Relaxed structures: P63/mmc MnSb(10-11) on P-421m BaTe3(100)

4 cells of MnSb(10-11) on 3 of BaTe3(100), with [1-210] along [010]; the film is strained by −2.1% and −3.4% in the plane and +3.0% along its normal. The learned potential PET-MAD placed the film on the substrate, for up to three pairs of terminations. DFT then relaxed up to 6 Å on each side of the interface, with the rest of the substrate held and the rest of the film rigid, and the same atoms of each slab alone.

The interface (18 Ba, 32 Mn, 32 Sb and 54 Te atoms), relaxed in r2SCAN+rVV10:
136
Lattice="0 7.9709 0 -13.2792 0 0 0 0 50.4" pbc="T T F"
Te -11.101 1.982 7.173
Te -6.675 1.982 7.173
Te -2.248 1.982 7.173
Te -9.348 0.34 8.611
Te -4.922 0.34 8.611
Te -0.496 0.34 8.611
Ba -13.275 3.974 9.173
Ba -8.849 3.974 9.173
Ba -4.423 3.974 9.173
Te -11.026 6.573 10.233
Te -6.599 6.573 10.233
Te -2.173 6.573 10.233
Te -11.057 2.357 11.299
Te -6.63 2.357 11.299
Te -2.204 2.357 11.299
Ba -8.853 0 12.848
Ba -4.426 0 12.848
Ba 0 0 12.848
Te -12.742 3.985 12.848
Te -8.316 3.985 12.848
Te -3.889 3.985 12.848
Te -11.082 5.586 14.449
Te -6.655 5.586 14.449
Te -2.229 5.586 14.449
Te -11.05 1.601 15.233
Te -6.624 1.601 15.233
Te -2.197 1.601 15.233
Te -9.39 0 16.834
Te -4.964 0 16.834
Te -0.537 0 16.834
Ba -8.853 3.985 16.834
Ba -4.426 3.985 16.834
Ba 0 3.985 16.834
Te -11.05 6.37 18.434
Te -6.624 6.37 18.434
Te -2.197 6.37 18.434
Te -11.082 2.385 19.218
Te -6.655 2.385 19.218
Te -2.229 2.385 19.218
Ba -8.853 0 20.819
Ba -4.426 0 20.819
Ba 0 0 20.819
Te -12.742 3.985 20.819
Te -8.316 3.985 20.819
Te -3.889 3.985 20.819
Te -11.082 5.586 22.42
Te -6.655 5.586 22.42
Te -2.229 5.586 22.42
Te -11.05 1.601 23.204
Te -6.624 1.601 23.204
Te -2.197 1.601 23.204
Te -9.39 0 24.805
Te -4.964 0 24.805
Te -0.537 0 24.805
Ba -8.853 3.985 24.805
Ba -4.426 3.985 24.805
Ba 0 3.985 24.805
Te -6.548 6.308 26.445
Te -2.148 6.3 26.419
Te -11.039 6.355 26.377
Te -11.143 2.605 27.288
Te -6.708 2.691 27.252
Te -2.346 2.878 27.283
Ba -8.879 0.284 28.362
Ba -4.439 0.44 28.41
Ba -0.265 0.455 28.412
Te -6.883 2.572 30.115
Te -11.269 6.5 30.128
Te -11.194 2.639 30.154
Te -6.72 6.27 30.322
Te -2.38 2.653 30.619
Te -2.325 6.477 30.682
Mn -4.727 2.651 31.736
Mn -11.344 0.514 31.852
Mn -11.377 4.642 31.929
Mn -4.637 6.558 31.874
Sb -0.458 0.612 33.113
Sb -7.166 6.582 33.128
Sb -7.082 2.592 33.208
Sb -0.464 4.574 33.186
Mn -2.28 2.584 33.374
Mn -2.251 6.589 33.381
Mn -8.912 0.635 33.551
Mn -8.923 4.545 33.569
Sb -4.142 0.623 33.675
Sb -10.807 2.576 33.652
Sb -4.121 4.574 33.726
Sb -10.732 6.582 33.783
Mn -6.527 0.622 35.031
Mn -13.179 2.581 35.014
Mn -6.531 4.581 35.02
Mn -13.173 6.598 34.993
Sb -2.324 2.6 36.22
Sb -2.327 6.586 36.204
Sb -8.958 0.604 36.294
Sb -8.959 4.594 36.303
Mn -4.155 0.61 36.5
Mn -10.795 2.599 36.519
Mn -4.157 4.591 36.518
Mn -10.807 6.584 36.569
Sb -12.645 0.605 36.815
Sb -12.649 4.59 36.802
Sb -5.991 6.585 36.826
Sb -5.985 2.603 36.861
Mn -1.797 0.608 38.05
Mn -8.437 2.601 38.05
Mn -1.797 4.593 38.05
Mn -8.437 6.586 38.05
Sb -4.225 0.608 39.353
Sb -10.864 2.601 39.353
Sb -4.225 4.593 39.353
Sb -10.864 6.586 39.353
Mn -12.678 0.608 39.613
Mn -6.038 2.601 39.613
Mn -12.678 4.593 39.613
Mn -6.038 6.586 39.613
Sb -7.852 0.608 39.874
Sb -1.212 2.601 39.874
Sb -7.852 4.593 39.874
Sb -1.212 6.586 39.874
Mn -10.28 0.608 41.177
Mn -3.64 2.601 41.177
Mn -10.28 4.593 41.177
Mn -3.64 6.586 41.177
Sb -12.707 0.608 42.48
Sb -6.068 2.601 42.48
Sb -12.707 4.593 42.48
Sb -6.068 6.586 42.48
Mn -7.881 0.608 42.74
Mn -1.242 2.601 42.74
Mn -7.881 4.593 42.74
Mn -1.242 6.586 42.74
Sb -3.055 0.608 43.001
Sb -9.695 2.601 43.001
Sb -3.055 4.593 43.001
Sb -9.695 6.586 43.001

The strained slab of P63/mmc MnSb(10-11) alone (32 Mn and 32 Sb atoms), relaxed in r2SCAN+rVV10:
64
Lattice="0 7.9709 0 -13.2792 0 0 0 0 25.6" pbc="T T F"
Mn -11.588 0.684 7.539
Mn -4.948 2.677 7.539
Mn -11.588 4.669 7.539
Mn -4.948 6.662 7.539
Sb -0.788 0.684 8.385
Sb -7.427 2.677 8.385
Sb -0.788 4.669 8.385
Sb -7.427 6.662 8.385
Mn -9.116 0.684 8.933
Mn -2.476 2.677 8.933
Mn -9.116 4.669 8.933
Mn -2.476 6.662 8.933
Sb -4.278 0.684 9.149
Sb -10.918 2.677 9.149
Sb -4.278 4.669 9.149
Sb -10.918 6.662 9.149
Mn -6.758 0.684 10.319
Mn -0.118 2.677 10.319
Mn -6.758 4.669 10.319
Mn -0.118 6.662 10.319
Sb -9.161 0.684 11.693
Sb -2.521 2.677 11.693
Sb -9.161 4.669 11.693
Sb -2.521 6.662 11.693
Mn -4.382 0.684 11.934
Mn -11.022 2.677 11.934
Mn -4.382 4.669 11.934
Mn -11.022 6.662 11.934
Sb -12.859 0.684 12.204
Sb -6.219 2.677 12.204
Sb -12.859 4.669 12.204
Sb -6.219 6.662 12.204
Mn -1.993 0.684 13.451
Mn -8.633 2.677 13.451
Mn -1.993 4.669 13.451
Mn -8.633 6.662 13.451
Sb -4.421 0.684 14.755
Sb -11.06 2.677 14.755
Sb -4.421 4.669 14.755
Sb -11.06 6.662 14.755
Mn -12.874 0.684 15.015
Mn -6.234 2.677 15.015
Mn -12.874 4.669 15.015
Mn -6.234 6.662 15.015
Sb -8.048 0.684 15.276
Sb -1.408 2.677 15.276
Sb -8.048 4.669 15.276
Sb -1.408 6.662 15.276
Mn -10.475 0.684 16.579
Mn -3.836 2.677 16.579
Mn -10.475 4.669 16.579
Mn -3.836 6.662 16.579
Sb -12.903 0.684 17.882
Sb -6.263 2.677 17.882
Sb -12.903 4.669 17.882
Sb -6.263 6.662 17.882
Mn -8.077 0.684 18.142
Mn -1.437 2.677 18.142
Mn -8.077 4.669 18.142
Mn -1.437 6.662 18.142
Sb -3.251 0.684 18.403
Sb -9.89 2.677 18.403
Sb -3.251 4.669 18.403
Sb -9.89 6.662 18.403
